Relaxed structures from a DFT study of CH2 adsorbed on Si-terminated CoSi2(111) precovered with 16.1 Si per nm²

They can include metastable forms and reference structures, such as a clean host or a free molecule. Learned potentials proposed many of the starting structures, and made any amorphous part.

A slab (CCo36H2Si90), relaxed in rev-vdW-DF2 with the first 54 atoms held:
129
Lattice="11.3475 0 0 -5.6737 9.8272 0 0 0 27.5" pbc="T T F"
Si 0 2.184 6
Si 3.783 2.184 6
Si 7.565 2.184 6
Si -1.891 5.46 6
Si 1.891 5.46 6
Si 5.674 5.46 6
Si -3.782 8.735 6
Si 0 8.735 6
Si 3.783 8.735 6
Co 1.891 1.092 6.772
Co 5.674 1.092 6.772
Co 9.456 1.092 6.772
Co 0 4.368 6.772
Co 3.783 4.368 6.772
Co 7.565 4.368 6.772
Co -1.891 7.643 6.772
Co 1.891 7.643 6.772
Co 5.674 7.643 6.772
Si 0 0 7.544
Si 3.783 0 7.544
Si 7.565 0 7.544
Si -1.891 3.276 7.544
Si 1.891 3.276 7.544
Si 5.674 3.276 7.544
Si -3.783 6.552 7.544
Si 0 6.552 7.544
Si 3.783 6.552 7.544
Si 1.891 1.092 9.088
Si 5.674 1.092 9.088
Si 9.456 1.092 9.088
Si 0 4.368 9.088
Si 3.783 4.368 9.088
Si 7.565 4.368 9.088
Si -1.891 7.643 9.088
Si 1.891 7.643 9.088
Si 5.674 7.643 9.088
Co 0 0 9.861
Co 3.783 0 9.861
Co 7.565 0 9.861
Co -1.891 3.276 9.861
Co 1.891 3.276 9.861
Co 5.674 3.276 9.861
Co -3.783 6.552 9.861
Co 0 6.552 9.861
Co 3.783 6.552 9.861
Si 0 2.184 10.633
Si 3.783 2.184 10.633
Si 7.565 2.184 10.633
Si -1.891 5.46 10.633
Si 1.891 5.46 10.633
Si 5.674 5.46 10.633
Si -3.782 8.735 10.633
Si 0 8.735 10.633
Si 3.783 8.735 10.633
Si -1.857 3.272 12.18
Si 1.931 3.284 12.186
Si 5.692 3.265 12.178
Si -3.754 6.532 12.183
Si 0.023 6.538 12.184
Si 3.795 6.513 12.186
Si -5.645 9.81 12.182
Si -1.86 9.812 12.183
Si 1.912 9.8 12.18
Co 0.046 2.19 12.932
Co 3.81 2.177 12.947
Co 7.58 2.175 12.916
Co 5.694 5.439 12.947
Co -3.756 8.72 12.944
Co 3.8 8.692 12.932
Co -1.863 5.443 12.963
Co 1.89 5.46 13.007
Co 0.028 8.719 12.963
Si 9.482 1.077 13.607
Si 1.923 1.08 13.698
Si 5.686 1.084 13.708
Si 3.793 4.362 13.724
Si 7.578 4.361 13.708
Si -1.87 7.631 13.712
Si 5.699 7.622 13.698
Si 0.012 4.36 13.768
Si 1.904 7.637 13.769
Si 0.07 2.184 15.215
Si 3.806 2.191 15.247
Si 7.567 2.183 15.185
Si 5.679 5.435 15.247
Si -3.746 8.714 15.238
Si 3.817 8.675 15.216
Si -1.876 5.466 15.259
Si 1.864 5.476 15.324
Si 0.002 8.718 15.259
Co 9.512 1.06 15.883
Co 1.934 1.085 16.046
Co 5.701 7.609 16.047
Co 5.703 1.097 16.069
Co 7.575 4.34 16.069
Co 3.77 4.375 16.063
Co -1.87 7.631 16.07
Co -0.037 4.331 16.194
Co 1.905 7.695 16.196
Si 7.612 0.055 16.598
Si 9.433 3.208 16.598
Si -5.619 9.796 16.679
Si 1.893 3.259 16.817
Si 5.658 3.284 16.794
Si -3.76 6.532 16.773
Si 3.798 6.558 16.817
Si -1.864 9.817 16.773
Si 0.011 6.545 16.856
Si 9.584 1.019 18.089
Si 1.938 1.082 18.37
Si 5.679 1.153 18.391
Si 7.516 4.333 18.391
Si 3.715 4.407 18.38
Si -1.889 7.643 18.394
Si 5.706 7.607 18.37
Si -0.075 4.281 18.57
Si 1.929 7.75 18.573
Si -5.646 9.811 19.343
Si 7.705 0.34 19.392
Si 9.228 2.982 19.396
Si 5.576 3.333 19.424
Si -3.763 6.527 19.428
Si -0.003 6.553 19.417
Si -1.86 9.824 19.427
Si 1.902 3.238 19.459
Si 3.821 6.56 19.46
C 8.417 1.688 20.671
H 9.22 1.224 21.266
H 7.663 2.121 21.346

A slab (CCo36H2Si90), relaxed in rev-vdW-DF2 with the first 54 atoms held:
129
Lattice="11.3475 0 0 -5.6737 9.8272 0 0 0 27.5" pbc="T T F"
Si 0 2.184 6
Si 3.783 2.184 6
Si 7.565 2.184 6
Si -1.891 5.46 6
Si 1.891 5.46 6
Si 5.674 5.46 6
Si -3.782 8.735 6
Si 0 8.735 6
Si 3.783 8.735 6
Co 1.891 1.092 6.772
Co 5.674 1.092 6.772
Co 9.456 1.092 6.772
Co 0 4.368 6.772
Co 3.783 4.368 6.772
Co 7.565 4.368 6.772
Co -1.891 7.643 6.772
Co 1.891 7.643 6.772
Co 5.674 7.643 6.772
Si 0 0 7.544
Si 3.783 0 7.544
Si 7.565 0 7.544
Si -1.891 3.276 7.544
Si 1.891 3.276 7.544
Si 5.674 3.276 7.544
Si -3.783 6.552 7.544
Si 0 6.552 7.544
Si 3.783 6.552 7.544
Si 1.891 1.092 9.088
Si 5.674 1.092 9.088
Si 9.456 1.092 9.088
Si 0 4.368 9.088
Si 3.783 4.368 9.088
Si 7.565 4.368 9.088
Si -1.891 7.643 9.088
Si 1.891 7.643 9.088
Si 5.674 7.643 9.088
Co 0 0 9.861
Co 3.783 0 9.861
Co 7.565 0 9.861
Co -1.891 3.276 9.861
Co 1.891 3.276 9.861
Co 5.674 3.276 9.861
Co -3.783 6.552 9.861
Co 0 6.552 9.861
Co 3.783 6.552 9.861
Si 0 2.184 10.633
Si 3.783 2.184 10.633
Si 7.565 2.184 10.633
Si -1.891 5.46 10.633
Si 1.891 5.46 10.633
Si 5.674 5.46 10.633
Si -3.782 8.735 10.633
Si 0 8.735 10.633
Si 3.783 8.735 10.633
Si 1.91 3.247 12.186
Si 5.715 3.248 12.185
Si -1.862 3.252 12.179
Si -3.753 6.533 12.182
Si 0.032 6.532 12.183
Si 3.814 6.553 12.185
Si -5.647 9.815 12.183
Si -1.862 9.811 12.18
Si 1.925 9.815 12.185
Co 3.81 2.164 12.943
Co -1.864 5.444 12.939
Co 1.924 5.444 12.928
Co 5.697 5.443 12.928
Co -3.756 8.721 12.937
Co 0.025 8.721 12.935
Co 0.008 2.16 12.981
Co 7.607 2.16 12.98
Co 3.809 8.746 12.978
Si 1.91 1.075 13.707
Si 5.698 1.075 13.71
Si 0.023 4.358 13.697
Si 3.804 4.351 13.694
Si 7.584 4.358 13.697
Si -1.87 7.632 13.704
Si 1.912 7.634 13.697
Si 5.695 7.633 13.695
Si 9.476 1.083 13.796
Si 3.806 2.152 15.236
Si -1.869 5.45 15.232
Si 1.927 5.441 15.217
Si 5.685 5.438 15.217
Si -3.762 8.72 15.23
Si 0.023 8.721 15.232
Si 0.005 2.163 15.288
Si 7.601 2.163 15.288
Si 3.804 8.753 15.287
Co 1.91 1.069 16.048
Co 3.803 4.34 16.038
Co 0.041 4.379 16.03
Co 7.569 4.374 16.029
Co 1.91 7.615 16.025
Co 5.696 7.611 16.02
Co 5.698 1.066 16.053
Co -1.871 7.628 16.05
Co 9.472 1.083 16.267
Si -1.869 3.284 16.73
Si 1.919 3.252 16.74
Si 5.683 3.25 16.739
Si 3.8 6.524 16.738
Si -3.759 6.558 16.759
Si 0.014 6.559 16.761
Si -5.631 9.781 16.805
Si -1.872 9.812 16.772
Si 1.882 9.78 16.818
Si 0.155 4.47 18.318
Si 7.44 4.477 18.319
Si 1.906 7.576 18.319
Si 5.683 7.584 18.318
Si 1.903 1.071 18.364
Si 5.693 1.068 18.371
Si 3.796 4.335 18.362
Si -1.875 7.654 18.369
Si 9.451 0.921 18.65
Si -1.876 3.806 19.204
Si 3.796 0.009 19.425
Si 1.912 3.252 19.419
Si 5.684 3.256 19.413
Si 3.795 6.519 19.399
Si 1.794 9.644 19.442
Si -5.566 9.668 19.409
Si -3.784 6.61 19.452
Si 0.023 6.599 19.46
C 9.432 2.238 20.14
H 8.518 2.11 20.735
H -1.029 2.06 20.763
